Relaxed point defects in Sc7PI12 (R-3)

Each is one defect in a periodic cell, named by the atoms that it adds and removes. Nearby atoms may have rearranged, and its site needn't be the most stable one. Unless it was free, the lattice is the bulk crystal's, which may come from another functional.

One interstitial P atom (I36P4Sc21, charge +3), relaxed in r2SCAN+rVV10:
61
Lattice="0 0 -9.9326 7.4171 -12.8467 0 -7.4171 -12.8467 0" pbc="T T T"
Sc 1.855 -17.797 -9.787
Sc -1.576 -18.617 -9.717
Sc -0.556 -15.126 -9.705
I 3.881 -16.274 -8.506
I 5.064 -12.202 -8.372
I 0.492 -2.345 -8.389
I 2.885 -20.068 -8.292
I -4.057 -18.129 -8.3
P -0.069 -17.16 -8.314
I 1.108 -13.182 -8.332
I 2.352 -9.229 -8.251
I -1.138 -21.138 -8.229
I -2.938 -14.179 -8.237
I -5.691 -11.186 -8.222
I -1.664 -10.188 -8.241
I -0.495 -6.178 -8.22
Sc 0.474 -19.155 -6.894
Sc -2.046 -16.577 -6.887
Sc 1.445 -15.71 -6.899
Sc 5.204 -14.762 -6.62
Sc 0.061 -8.539 -6.614
Sc -0.457 -23.738 -6.286
Sc -5.388 -13.322 -6.248
P 6.994 -13.434 -5.731
I 1.205 -21.645 -5.016
I -1.767 -18.803 -4.985
I 2.257 -17.796 -4.98
I -4.587 -15.765 -4.983
I -0.643 -14.851 -4.991
I -3.16 -11.824 -4.988
I 4.584 -9.931 -4.951
I -2.26 -7.896 -4.954
I 3.159 -13.872 -4.943
I 0.643 -10.846 -4.944
I 1.765 -6.892 -4.948
I -1.207 -4.051 -4.92
P -6.993 -12.262 -4.202
Sc 5.388 -12.373 -3.686
Sc 0.455 -1.958 -3.648
Sc -0.063 -17.156 -3.32
Sc -5.203 -10.929 -3.314
Sc -1.447 -9.984 -3.035
Sc 2.043 -9.119 -3.046
Sc -0.475 -6.54 -3.04
I 0.491 -19.516 -1.712
I -2.353 -16.465 -1.683
I 1.661 -15.505 -1.696
I 5.691 -14.508 -1.712
I 2.935 -11.517 -1.696
I 1.137 -4.558 -1.705
I -5.064 -13.491 -1.563
I -1.109 -12.511 -1.602
P 0.067 -8.535 -1.619
I 4.053 -7.566 -1.632
I -2.884 -5.626 -1.643
I -0.491 -23.347 -1.546
I -3.882 -9.419 -1.423
Sc 0.554 -10.569 -0.229
Sc 1.573 -7.077 -0.216
Sc -1.856 -7.895 -0.147
Sc 0 0.001 -0.002

One interstitial P atom (I36P4Sc21, charge -1, atomic moments summing to 1.4 μB), relaxed in r2SCAN+rVV10:
61
Lattice="0 0 -9.9326 7.4171 -12.8467 0 -7.4171 -12.8467 0" pbc="T T T"
Sc -0.374 -15.197 -9.767
Sc -1.451 -18.552 -9.676
Sc 1.982 -17.714 -9.703
I 0.248 -2.591 -8.54
I 2.861 -20.117 -8.311
I -3.996 -18.102 -8.345
P 0.04 -17.133 -8.278
I 3.979 -16.152 -8.263
I -2.587 -14.08 -8.314
I 1.15 -13.158 -8.332
I -5.571 -11.256 -8.332
I 2.296 -9.23 -8.26
I -0.58 -6.239 -8.256
I -1.16 -21.106 -8.184
I 5.133 -12.145 -8.229
I -1.804 -10.195 -8.207
Sc -5.171 -14.012 -7.255
Sc 0.494 -19.123 -6.875
Sc -1.93 -16.581 -6.871
Sc 1.509 -15.697 -6.854
Sc -0.007 -8.568 -6.599
Sc -0.439 -23.822 -6.284
Sc 6.032 -14.227 -6.342
P -6.436 -13.023 -5.519
I -4.459 -15.895 -5.109
I 3.334 -13.956 -5.125
I 1.101 -21.763 -4.983
I -1.729 -18.811 -4.961
I 2.317 -17.842 -4.966
I -0.572 -14.786 -4.963
I 0.57 -10.908 -4.97
I -2.319 -7.853 -4.966
I 1.726 -6.884 -4.972
I -1.103 -3.931 -4.95
I -3.335 -11.737 -4.809
I 4.455 -9.801 -4.823
P 6.433 -12.671 -4.414
Sc -6.035 -11.467 -3.592
Sc 0.436 -1.872 -3.649
Sc 0.005 -17.127 -3.334
Sc -1.51 -9.997 -3.078
Sc 1.927 -9.113 -3.062
Sc -0.495 -6.572 -3.058
Sc 5.169 -11.684 -2.676
I 1.159 -4.59 -1.75
I 0.579 -19.455 -1.677
I -2.297 -16.464 -1.673
I 1.801 -15.499 -1.726
I -5.133 -13.549 -1.707
I -3.98 -9.542 -1.67
P -0.041 -8.561 -1.654
I 5.568 -14.44 -1.603
I -1.154 -12.535 -1.599
I 2.584 -11.615 -1.619
I 3.995 -7.593 -1.588
I -2.861 -5.577 -1.621
I -0.249 -23.103 -1.394
Sc 1.45 -7.142 -0.257
Sc 0.372 -10.498 -0.164
Sc -1.984 -7.98 -0.229
Sc 7.415 -12.847 -0.004

One interstitial P atom (I36P4Sc21, charge +2, atomic moments summing to 0.7 μB), loosely relaxed in r2SCAN+rVV10:
61
Lattice="0 0 -9.9326 7.4171 -12.8467 0 -7.4171 -12.8467 0" pbc="T T T"
Sc 1.84 -17.792 -9.789
Sc -1.557 -18.599 -9.721
Sc -0.555 -15.129 -9.709
I 3.868 -16.242 -8.519
I 5.074 -12.224 -8.375
I 0.515 -2.343 -8.383
I 2.885 -20.062 -8.297
I -4.048 -18.136 -8.3
P -0.07 -17.152 -8.323
I 1.102 -13.175 -8.326
I -1.138 -21.133 -8.231
I -2.937 -14.171 -8.243
I -5.695 -11.186 -8.228
I -1.666 -10.196 -8.237
I 2.361 -9.239 -8.246
I -0.497 -6.171 -8.207
Sc 0.469 -19.137 -6.905
Sc -2.032 -16.57 -6.903
Sc 1.425 -15.715 -6.914
Sc 5.215 -14.829 -6.57
Sc 0.065 -8.545 -6.628
Sc -0.447 -23.741 -6.276
Sc -5.43 -13.325 -6.249
P 6.936 -13.408 -5.739
I 1.188 -21.614 -5.038
I -1.771 -18.792 -4.989
I 2.254 -17.787 -4.987
I -4.598 -15.763 -4.99
I -0.641 -14.842 -4.986
I -3.172 -11.824 -5.003
I 3.169 -13.87 -4.93
I 0.641 -10.854 -4.949
I 4.595 -9.933 -4.945
I -2.256 -7.907 -4.947
I 1.769 -6.9 -4.946
I -1.188 -4.079 -4.896
P -6.936 -12.287 -4.196
Sc 5.43 -12.37 -3.686
Sc 0.446 -1.953 -3.659
Sc -5.217 -10.865 -3.364
Sc -0.067 -17.15 -3.305
Sc -1.426 -9.98 -3.019
Sc 2.03 -9.125 -3.031
Sc -0.47 -6.559 -3.029
I 0.495 -19.524 -1.725
I -2.361 -16.455 -1.687
I 1.663 -15.498 -1.697
I 5.694 -14.508 -1.707
I 2.935 -11.524 -1.69
I 1.136 -4.563 -1.704
I -0.515 -23.351 -1.553
I -5.073 -13.47 -1.56
I -1.104 -12.519 -1.605
P 0.068 -8.543 -1.61
I 4.046 -7.56 -1.631
I -2.885 -5.632 -1.636
I -3.871 -9.45 -1.415
Sc 0.554 -10.566 -0.223
Sc 1.555 -7.095 -0.212
Sc -1.842 -7.903 -0.144
Sc 0 -0.001 -0.002

One interstitial I atom (I37P3Sc21, charge +1, atomic moments summing to 1.3 μB), loosely relaxed in r2SCAN+rVV10:
61
Lattice="0 0 -9.9326 7.4171 -12.8467 0 -7.4171 -12.8467 0" pbc="T T T"
Sc -1.388 -18.701 -9.8
Sc -0.489 -15.249 -9.757
Sc 7.068 -12.795 -9.849
Sc 2.018 -17.798 -9.733
I -3.912 -18.359 -8.551
I -1.655 -10.267 -8.476
I 1.078 -13.247 -8.376
I 2.318 -9.306 -8.377
I -0.485 -6.26 -8.373
I -1.106 -21.228 -8.312
I 2.938 -20.201 -8.345
P 0.013 -17.247 -8.343
I 4.04 -16.189 -8.291
I -2.889 -14.242 -8.284
I -5.879 -11.239 -8.268
I 0.362 -2.278 -8.309
I 4.905 -12.207 -8.173
Sc -2.032 -16.704 -6.987
Sc 1.511 -15.807 -6.968
Sc 0.526 -19.252 -6.936
Sc 0.017 -8.62 -6.762
Sc -5.273 -13.553 -6.372
Sc -0.581 -23.729 -6.328
Sc 5.844 -14.322 -6.319
I -5.004 -16.499 -5.721
I -3.515 -11.056 -5.537
I -0.516 -14.962 -5.075
I 0.552 -10.958 -5.088
I -2.198 -7.761 -5.063
I 1.764 -7.096 -5.052
I -1.714 -18.867 -5.031
I 2.313 -17.889 -5.022
I 3.342 -13.932 -4.963
P -7.345 -12.927 -4.966
I 4.469 -9.942 -4.978
I 0.97 -21.752 -4.947
I -1.172 -3.969 -4.886
I -3.776 -13.987 -3.925
Sc 5.401 -12.328 -3.617
Sc -5.68 -11.563 -3.594
Sc 0.801 -2.125 -3.622
Sc 0.037 -17.234 -3.332
Sc -1.492 -10.006 -3.212
Sc 2.025 -9.267 -3.141
Sc -0.423 -6.556 -3.128
I -3.981 -9.655 -1.759
P 0.031 -8.618 -1.777
I 1.257 -4.612 -1.778
I -0.56 -23.421 -1.748
I 0.663 -19.569 -1.734
I -2.274 -16.596 -1.726
I 1.754 -15.557 -1.707
I 5.706 -14.572 -1.747
I -1.089 -12.572 -1.738
I 2.937 -11.644 -1.73
I 4.065 -7.679 -1.748
I -2.835 -5.628 -1.681
I -5.427 -13.459 -1.22
Sc 0.548 -10.631 -0.382
Sc -1.932 -8.016 -0.352
Sc 1.553 -7.208 -0.372

One interstitial I atom (I37P3Sc21, charge -1), loosely relaxed in r2SCAN+rVV10:
61
Lattice="0 0 -9.9326 7.4171 -12.8467 0 -7.4171 -12.8467 0" pbc="T T T"
Sc -1.432 -18.589 -9.611
Sc 1.992 -17.765 -9.632
Sc -0.425 -15.181 -9.643
I 0.513 -2.016 -8.801
I -1.163 -21.163 -8.281
I 2.858 -20.179 -8.263
I -3.938 -18.152 -8.278
I 4.106 -16.219 -8.259
I -2.849 -14.199 -8.256
I 1.196 -13.181 -8.347
I 5.156 -12.22 -8.344
I -5.712 -11.227 -8.327
I -1.733 -10.341 -8.287
I 2.305 -9.272 -8.315
I -0.609 -6.274 -8.292
P 0.036 -17.156 -8.214
Sc 0.453 -19.205 -6.867
Sc 1.606 -15.749 -6.89
Sc -1.902 -16.514 -6.775
Sc -0.022 -8.616 -6.732
Sc -0.509 -23.728 -6.402
Sc 6.056 -14.515 -6.391
Sc -5.404 -13.633 -6.396
I 0.95 -3.635 -6.039
I 1.078 -21.691 -5.053
I 3.457 -13.808 -5.135
I -3.477 -11.641 -5.064
P 0.022 -0.068 -5.064
I 2.215 -17.927 -4.961
I 0.538 -10.909 -5.006
I 4.465 -9.894 -5.035
I -2.298 -7.927 -4.999
I 1.656 -7.009 -4.962
I -1.748 -18.793 -4.922
I -0.28 -14.782 -4.948
I -3.75 -15.281 -4.523
I -1.865 -3.982 -4.36
Sc 5.482 -12.254 -3.674
Sc -6.008 -11.406 -3.657
Sc 0.495 -2.058 -3.61
Sc 0.021 -17.156 -3.275
Sc -1.529 -10.046 -3.074
Sc 1.953 -9.182 -3.056
Sc -0.598 -6.56 -3.028
I -0.661 -23.141 -1.855
I -5.109 -13.399 -1.753
I 5.618 -14.379 -1.725
I -1.129 -12.605 -1.669
I 2.869 -11.561 -1.728
I -4.038 -9.617 -1.689
P -0.041 -8.602 -1.685
I 3.947 -7.525 -1.658
I 1.12 -4.607 -1.741
I 0.572 -19.491 -1.634
I 1.804 -15.54 -1.639
I -2.237 -16.522 -1.539
I -2.969 -5.77 -1.465
Sc -0.057 -25.431 -0.363
Sc 0.486 -10.599 -0.287
Sc 1.431 -7.178 -0.269
Sc -1.981 -8.119 -0.208

Sc in place of one P atom (I36P2Sc22, charge +2, atomic moments summing to 1.4 μB), loosely relaxed in r2SCAN+rVV10:
60
Lattice="0 0 -9.9326 7.4171 -12.8467 0 -7.4171 -12.8467 0" pbc="T T T"
Sc -1.54 -18.488 -9.764
Sc 1.931 -17.782 -9.771
Sc -0.414 -15.124 -9.765
I -1.193 -21.027 -8.401
I 3.964 -16.209 -8.411
I -2.793 -14.154 -8.402
I 2.839 -20.134 -8.325
I -4.033 -18.086 -8.321
P -0.006 -17.133 -8.317
I 1.184 -13.167 -8.329
I -1.713 -10.244 -8.246
I 2.322 -9.216 -8.241
I -0.592 -6.235 -8.24
I 5.206 -12.196 -8.069
I -5.745 -11.264 -8.08
I 0.529 -2.24 -8.057
Sc 0.509 -19.142 -6.894
Sc -2.001 -16.576 -6.896
Sc 1.474 -15.683 -6.898
Sc 0.006 -8.564 -6.612
Sc -0.658 -22.91 -6.346
Sc 5.326 -14.817 -6.348
Sc -4.673 -13.663 -6.33
Sc -7.414 -12.845 -6.063
I -1.702 -18.812 -4.994
I 2.297 -17.76 -4.994
I -0.614 -14.816 -4.997
I 1.284 -21.543 -4.909
I -4.464 -16.03 -4.894
I 3.174 -13.813 -4.901
I -3.288 -11.737 -4.856
I 0.579 -10.87 -4.946
I 4.404 -9.818 -4.86
I -2.276 -7.904 -4.945
I 1.711 -6.908 -4.944
I -1.13 -4.12 -4.848
Sc 5.542 -12.304 -3.746
Sc -6.022 -11.499 -3.746
Sc 0.465 -1.887 -3.743
Sc -0.009 -17.128 -3.309
Sc -1.459 -9.989 -3.007
Sc 1.977 -9.118 -3.009
Sc -0.495 -6.574 -3.007
I -0.559 -23.366 -1.694
I 0.509 -19.487 -1.715
I -2.304 -16.395 -1.706
I 1.774 -15.504 -1.709
I 5.68 -14.495 -1.692
I -5.124 -13.52 -1.69
I -1.051 -12.567 -1.634
I 2.955 -11.491 -1.623
I -4.003 -9.65 -1.615
P 0.008 -8.562 -1.594
I 4 -7.473 -1.637
I -2.942 -5.658 -1.632
I 1.061 -4.548 -1.608
Sc 0.536 -10.572 -0.222
Sc -1.993 -8.017 -0.22
Sc 1.482 -7.104 -0.219
Sc 7.413 -12.847 -0.06

Sc in place of one P atom (I36P2Sc22, charge +4), loosely relaxed in r2SCAN+rVV10:
60
Lattice="0 0 -9.9326 7.4171 -12.8467 0 -7.4171 -12.8467 0" pbc="T T T"
Sc 7.408 -12.844 -9.917
Sc -1.568 -18.49 -9.785
Sc 1.953 -17.796 -9.783
Sc -0.418 -15.1 -9.783
I -1.182 -21.016 -8.433
I 3.963 -16.216 -8.428
I -2.789 -14.147 -8.417
I 2.842 -20.142 -8.322
I -4.045 -18.077 -8.329
P -0.005 -17.131 -8.332
I 1.198 -13.164 -8.336
I -1.709 -10.244 -8.252
I 2.318 -9.218 -8.243
I -0.595 -6.243 -8.25
I 5.215 -12.191 -8.025
I -5.753 -11.277 -8.036
I 0.519 -2.227 -8.015
Sc 0.513 -19.156 -6.89
Sc -2.02 -16.568 -6.9
Sc 1.49 -15.669 -6.894
Sc 0.007 -8.563 -6.609
Sc -0.67 -22.826 -6.354
Sc 5.269 -14.871 -6.341
Sc -4.606 -13.684 -6.324
Sc 7.403 -12.848 -6.017
I -1.701 -18.808 -5.01
I 2.304 -17.757 -5.009
I -0.62 -14.815 -5.015
I 1.299 -21.539 -4.909
I -4.471 -16.046 -4.907
I 3.166 -13.809 -4.9
I -3.292 -11.729 -4.856
I 0.58 -10.865 -4.941
I 4.407 -9.817 -4.863
I -2.272 -7.91 -4.943
I 1.707 -6.919 -4.943
I -1.125 -4.13 -4.846
Sc 0.463 -1.895 -3.762
Sc 5.517 -12.301 -3.728
Sc -6.019 -11.49 -3.745
Sc -0.007 -17.125 -3.336
Sc -1.483 -10.003 -3.013
Sc 2.006 -9.137 -3.014
Sc -0.493 -6.549 -3.013
I -0.55 -23.412 -1.676
I 0.508 -19.475 -1.723
I -2.298 -16.391 -1.723
I 1.77 -15.51 -1.714
I 5.724 -14.468 -1.676
I -5.183 -13.506 -1.681
I -1.052 -12.561 -1.642
I 2.966 -11.5 -1.635
I -4.007 -9.658 -1.614
P 0.014 -8.565 -1.587
I 4.003 -7.477 -1.647
I -2.941 -5.66 -1.647
I 1.061 -4.546 -1.605
Sc 0.553 -10.61 -0.211
Sc -2.028 -8.013 -0.218
Sc 1.517 -7.083 -0.213

Sc in place of one P atom (I36P2Sc22, charge +1, atomic moments summing to 0.8 μB), loosely relaxed in r2SCAN+rVV10:
60
Lattice="0 0 -9.9326 7.4171 -12.8467 0 -7.4171 -12.8467 0" pbc="T T T"
Sc -1.523 -18.484 -9.752
Sc 1.932 -17.759 -9.752
Sc -0.427 -15.133 -9.747
I -1.178 -21.019 -8.39
I 3.97 -16.187 -8.39
I -2.807 -14.166 -8.379
I 2.855 -20.114 -8.314
I -4.023 -18.103 -8.308
P -0.004 -17.128 -8.303
I 1.164 -13.164 -8.311
I -1.72 -10.256 -8.242
I 2.321 -9.216 -8.238
I -0.601 -6.239 -8.239
I 5.225 -12.212 -8.085
I -5.765 -11.278 -8.089
I 0.531 -2.203 -8.105
Sc 0.512 -19.128 -6.891
Sc -1.994 -16.577 -6.887
Sc 1.474 -15.687 -6.894
Sc -0.001 -8.57 -6.61
Sc -0.655 -22.946 -6.349
Sc 5.419 -14.826 -6.323
Sc -4.742 -13.705 -6.313
Sc -0.01 -25.643 -6.055
I -1.697 -18.811 -4.983
I 2.305 -17.762 -4.986
I -0.6 -14.815 -4.983
I 1.291 -21.522 -4.919
I -4.461 -16.074 -4.88
I 3.195 -13.834 -4.917
I -3.297 -11.743 -4.882
I 0.579 -10.887 -4.94
I 4.378 -9.817 -4.87
I -2.293 -7.913 -4.938
I 1.715 -6.918 -4.94
I -1.076 -4.158 -4.852
Sc 0.455 -1.833 -3.779
Sc 5.556 -12.281 -3.741
Sc -6.035 -11.48 -3.746
Sc -0.003 -17.126 -3.287
Sc -1.462 -9.999 -3.007
Sc 1.968 -9.12 -3.006
Sc -0.504 -6.586 -3.003
I -0.564 -23.337 -1.706
I 0.528 -19.483 -1.702
I -2.314 -16.4 -1.703
I 1.774 -15.486 -1.697
I 5.667 -14.483 -1.733
I -5.117 -13.506 -1.735
I -1.053 -12.568 -1.623
I 2.935 -11.486 -1.624
I -3.995 -9.639 -1.625
P 0 -8.57 -1.596
I 3.989 -7.468 -1.635
I -2.947 -5.659 -1.63
I 1.053 -4.573 -1.604
Sc 0.528 -10.568 -0.219
Sc -1.993 -8.022 -0.219
Sc 1.47 -7.113 -0.219
Sc 0 -0.001 -0.149

Sc in place of one I atom (I35P3Sc22, charge +2), relaxed in r2SCAN+rVV10:
60
Lattice="0 0 -9.9326 7.4171 -12.8467 0 -7.4171 -12.8467 0" pbc="T T T"
Sc -0.491 -15.106 -9.691
Sc -1.472 -18.559 -9.639
Sc 2.026 -17.704 -9.633
I -4.01 -18.168 -8.31
P 0.016 -17.094 -8.279
I 1.15 -13.148 -8.306
I 5.162 -12.111 -8.317
I -5.748 -11.148 -8.311
I 0.532 -2.19 -8.344
I -1.09 -21.132 -8.232
I 2.885 -20.11 -8.245
I 4.024 -16.102 -8.226
I -2.89 -14.164 -8.246
I -1.729 -10.259 -8.228
I 2.325 -9.257 -8.225
I -0.576 -6.234 -8.236
Sc 0.509 -19.084 -6.883
Sc -1.982 -16.552 -6.883
Sc 1.494 -15.677 -6.851
Sc -0.006 -8.578 -6.618
Sc 5.867 -14.297 -6.38
Sc -5.381 -13.399 -6.383
Sc -0.479 -23.72 -6.306
I -1.735 -18.804 -4.971
I -4.555 -15.81 -5.006
I -0.591 -14.782 -4.96
I 3.413 -13.81 -4.964
P 0.016 -0.085 -4.975
I 1.13 -21.733 -4.865
I 2.321 -17.8 -4.949
I -3.468 -11.8 -4.897
I 0.549 -10.909 -4.948
I 4.536 -9.898 -4.885
I -2.296 -7.9 -4.944
I 1.73 -6.936 -4.944
I -1.11 -3.97 -4.925
Sc 0.5 -2.031 -3.481
Sc 0.002 -17.114 -3.364
Sc 5.543 -12.315 -3.428
Sc -6.03 -11.502 -3.417
Sc -1.514 -10.018 -3.02
Sc 1.917 -9.166 -3.028
Sc -0.494 -6.578 -3.012
Sc -0.944 -22.065 -2.822
I 0.573 -19.527 -1.656
I -2.286 -16.498 -1.669
I 1.736 -15.514 -1.666
I 2.952 -11.515 -1.663
I 1.175 -4.636 -1.657
I 5.662 -14.577 -1.6
I -5.067 -13.569 -1.602
I -1.105 -12.566 -1.615
I -4.044 -9.626 -1.611
P -0.029 -8.587 -1.598
I 4.124 -7.647 -1.639
I -2.904 -5.63 -1.596
Sc -0.052 -25.498 -0.302
Sc 0.513 -10.596 -0.211
Sc -2.006 -8.016 -0.189
Sc 1.464 -7.167 -0.186

Sc in place of one I atom (I35P3Sc22, charge +1, atomic moments summing to 0.7 μB), relaxed in r2SCAN+rVV10:
60
Lattice="0 0 -9.9326 7.4171 -12.8467 0 -7.4171 -12.8467 0" pbc="T T T"
Sc -0.492 -15.117 -9.681
Sc -1.472 -18.549 -9.628
Sc 2.012 -17.701 -9.63
I 0.533 -2.172 -8.352
I -4.012 -18.162 -8.301
P 0.015 -17.097 -8.262
I 1.142 -13.153 -8.302
I 5.158 -12.1 -8.329
I -5.746 -11.133 -8.317
I -1.098 -21.118 -8.223
I 2.883 -20.104 -8.239
I 4.025 -16.105 -8.232
I -2.885 -14.163 -8.25
I -1.734 -10.254 -8.231
I 2.327 -9.262 -8.227
I -0.561 -6.226 -8.241
Sc 0.505 -19.086 -6.863
Sc -1.985 -16.548 -6.873
Sc 1.501 -15.682 -6.845
Sc -0.002 -8.574 -6.628
Sc 5.905 -14.282 -6.391
Sc -5.413 -13.395 -6.394
Sc -0.482 -23.732 -6.311
I -1.742 -18.788 -4.962
I -4.542 -15.807 -5.02
I 3.41 -13.83 -4.994
I 0.556 -10.906 -4.958
P 0.017 -0.071 -4.965
I 2.32 -17.804 -4.93
I -0.581 -14.793 -4.944
I -3.456 -11.793 -4.926
I 4.536 -9.892 -4.879
I -2.294 -7.899 -4.948
I 1.736 -6.935 -4.945
I -1.098 -3.981 -4.943
I 1.06 -21.719 -4.828
Sc 5.502 -12.328 -3.458
Sc 0.504 -2.02 -3.508
Sc -5.996 -11.486 -3.434
Sc 0.002 -17.129 -3.333
Sc -1.501 -10.012 -3.023
Sc 1.933 -9.172 -3.029
Sc -0.484 -6.578 -3.016
Sc -0.946 -22.336 -2.645
I -2.292 -16.494 -1.66
I 1.74 -15.505 -1.66
I 2.893 -11.55 -1.66
I 1.184 -4.637 -1.659
I 0.568 -19.514 -1.625
I 5.676 -14.57 -1.615
I -5.076 -13.562 -1.617
I -1.116 -12.564 -1.613
I -4.013 -9.601 -1.62
P -0.015 -8.586 -1.609
I 4.124 -7.652 -1.614
I -2.89 -5.625 -1.596
Sc -0.081 -25.359 -0.439
Sc 0.504 -10.589 -0.215
Sc -1.98 -8.012 -0.196
Sc 1.477 -7.173 -0.199

P in place of one Sc atom (I36P4Sc20, charge -2, atomic moments summing to 1.4 μB), loosely relaxed in r2SCAN+rVV10:
60
Lattice="0 0 -9.9326 7.4171 -12.8467 0 -7.4171 -12.8467 0" pbc="T T T"
Sc -1.404 -18.527 -9.71
Sc 1.973 -17.652 -9.704
Sc -0.492 -15.131 -9.709
P -0.217 -0.879 -8.517
I -1.07 -21.059 -8.271
I 2.913 -20.011 -8.308
I -3.864 -18.337 -8.261
P 0.023 -17.092 -8.273
I 4.026 -16.049 -8.322
I -2.858 -14.146 -8.282
I 1.108 -13.127 -8.335
I -1.744 -10.251 -8.312
I 2.266 -9.211 -8.311
I -0.637 -6.318 -8.325
I 1.036 -3.031 -8.3
I 4.935 -11.879 -8.129
I -5.598 -10.938 -8.135
Sc 0.522 -19.093 -6.881
Sc -1.971 -16.531 -6.894
Sc 1.512 -15.654 -6.896
Sc -5.695 -13.483 -6.77
Sc -0.031 -8.594 -6.655
Sc 5.858 -14.282 -6.517
Sc -0.498 -23.6 -6.393
I 2.312 -17.748 -4.962
I -4.475 -15.698 -5.025
I -0.563 -14.793 -4.966
I 3.362 -13.801 -5.012
P 7.39 -12.821 -4.999
I 0.554 -10.908 -5.003
I -2.347 -7.897 -5.021
I 1.702 -6.903 -5.025
I -1.136 -4 -4.997
I 1.077 -21.63 -4.924
I -1.711 -18.735 -4.948
I -3.446 -11.805 -4.943
I 4.505 -9.784 -4.881
Sc 0.491 -2.001 -3.587
Sc 5.433 -12.192 -3.499
Sc -5.95 -11.403 -3.489
Sc 0.011 -17.097 -3.23
Sc -1.542 -10.018 -3.112
Sc 1.962 -9.135 -3.099
Sc -0.529 -6.59 -3.118
I 5.686 -14.488 -1.795
I 1.137 -4.653 -1.798
I 0.606 -19.466 -1.667
I -2.339 -16.448 -1.658
I 1.76 -15.416 -1.663
I -5.204 -13.525 -1.702
I -1.147 -12.546 -1.653
I 2.869 -11.517 -1.689
I -4.039 -9.591 -1.675
P -0.037 -8.59 -1.727
I -0.547 -23.421 -1.62
I 3.99 -7.546 -1.63
I -2.887 -5.608 -1.647
Sc 0.472 -10.555 -0.299
Sc -1.995 -8.036 -0.304
Sc 1.432 -7.164 -0.32

P in place of one Sc atom (I36P4Sc20, charge -1, atomic moments summing to 2 μB), loosely relaxed in r2SCAN+rVV10:
60
Lattice="0 0 -9.9326 7.4171 -12.8467 0 -7.4171 -12.8467 0" pbc="T T T"
Sc -1.415 -18.53 -9.719
Sc 1.973 -17.658 -9.715
Sc -0.499 -15.125 -9.722
P -0.189 -0.862 -8.567
I -1.075 -21.062 -8.272
I 2.908 -20.01 -8.307
I -3.876 -18.325 -8.266
P 0.017 -17.091 -8.279
I 4.028 -16.053 -8.329
I -2.874 -14.145 -8.293
I 1.098 -13.128 -8.34
I -1.73 -10.238 -8.301
I 2.249 -9.205 -8.297
I -0.625 -6.324 -8.312
I 4.938 -11.872 -8.151
I -5.584 -10.912 -8.155
I 0.958 -3.053 -8.213
Sc 0.519 -19.098 -6.883
Sc -1.987 -16.529 -6.9
Sc 1.513 -15.649 -6.9
Sc -5.683 -13.452 -6.818
Sc 5.855 -14.266 -6.574
Sc -0.027 -8.589 -6.628
Sc -0.486 -23.592 -6.446
I 2.295 -17.745 -4.952
I -4.487 -15.664 -5.001
I -0.561 -14.809 -4.962
I 3.362 -13.802 -5.03
P 7.394 -12.829 -5.005
I 0.567 -10.904 -5.01
I -2.339 -7.892 -5.022
I 1.711 -6.898 -5.027
I -1.148 -3.966 -4.973
I 1.077 -21.653 -4.921
I -1.707 -18.731 -4.944
I -3.423 -11.79 -4.945
I 4.535 -9.811 -4.881
Sc 5.413 -12.244 -3.474
Sc -5.914 -11.425 -3.47
Sc 0.482 -2.002 -3.512
Sc 0.005 -17.104 -3.219
Sc -1.538 -10.021 -3.124
Sc 1.977 -9.136 -3.099
Sc -0.521 -6.579 -3.117
I 5.66 -14.512 -1.767
I 1.133 -4.631 -1.769
I 0.602 -19.468 -1.676
I -2.339 -16.453 -1.673
I 1.756 -15.422 -1.68
I -5.187 -13.535 -1.67
I -1.149 -12.549 -1.654
I 2.877 -11.521 -1.691
I -4.034 -9.596 -1.672
P -0.033 -8.591 -1.728
I -0.549 -23.433 -1.641
I 3.998 -7.552 -1.627
I -2.888 -5.613 -1.65
Sc 0.477 -10.566 -0.3
Sc -1.998 -8.031 -0.306
Sc 1.442 -7.16 -0.318

P in place of one I atom (I35P4Sc21, charge -2), relaxed in r2SCAN+rVV10:
60
Lattice="0 0 -9.9326 7.4171 -12.8467 0 -7.4171 -12.8467 0" pbc="T T T"
Sc -1.725 -18.62 -9.752
Sc -0.541 -15.183 -9.752
Sc 0.006 -0.01 -9.848
Sc 1.877 -17.682 -9.718
P -3.906 -18.249 -8.511
P -0.161 -17.194 -8.357
I -1.088 -21.202 -8.273
I 2.913 -20.04 -8.31
I -2.965 -14.178 -8.302
I 1.041 -13.164 -8.295
I 5.075 -12.177 -8.29
I -5.643 -11.164 -8.297
I 0.56 -2.372 -8.284
I 3.947 -16.092 -8.247
I -1.651 -10.123 -8.205
I 2.313 -9.215 -8.167
I -0.482 -6.237 -8.176
Sc -2.357 -16.814 -7.155
Sc 0.459 -19.139 -6.954
Sc 1.347 -15.758 -6.975
Sc -0.489 -23.696 -6.409
Sc 5.923 -14.264 -6.388
Sc -5.444 -13.414 -6.406
Sc 0.052 -8.519 -6.35
I 1.142 -21.725 -5.01
I -1.739 -18.804 -5.007
I 2.211 -17.782 -4.99
I -4.598 -15.816 -5.037
I -0.689 -14.915 -5.027
I 3.402 -13.848 -4.988
P 7.416 -12.844 -5
I -3.403 -11.849 -4.955
I 0.59 -10.94 -4.911
I 4.561 -9.889 -4.944
I -2.327 -7.843 -4.9
I 1.831 -6.801 -4.933
I -1.177 -3.954 -4.933
Sc 5.442 -12.279 -3.599
Sc -5.921 -11.419 -3.621
Sc 0.485 -1.994 -3.596
Sc -0.064 -17.13 -3.197
Sc 1.957 -9.082 -3.078
Sc -0.429 -6.562 -3.055
Sc -1.319 -9.836 -2.967
I -0.531 -23.402 -1.666
I 0.554 -19.502 -1.686
I -2.399 -16.425 -1.729
I 1.721 -15.435 -1.687
I -5.132 -13.486 -1.672
I 2.931 -11.48 -1.656
I -3.924 -9.551 -1.661
I 4.118 -7.619 -1.708
I 1.126 -4.499 -1.693
I 5.693 -14.479 -1.649
I -1.11 -12.462 -1.612
I -2.828 -5.544 -1.595
P 0.197 -8.376 -1.479
Sc 0.549 -10.506 -0.234
Sc -1.911 -7.924 -0.233
Sc 1.906 -6.829 -0.005
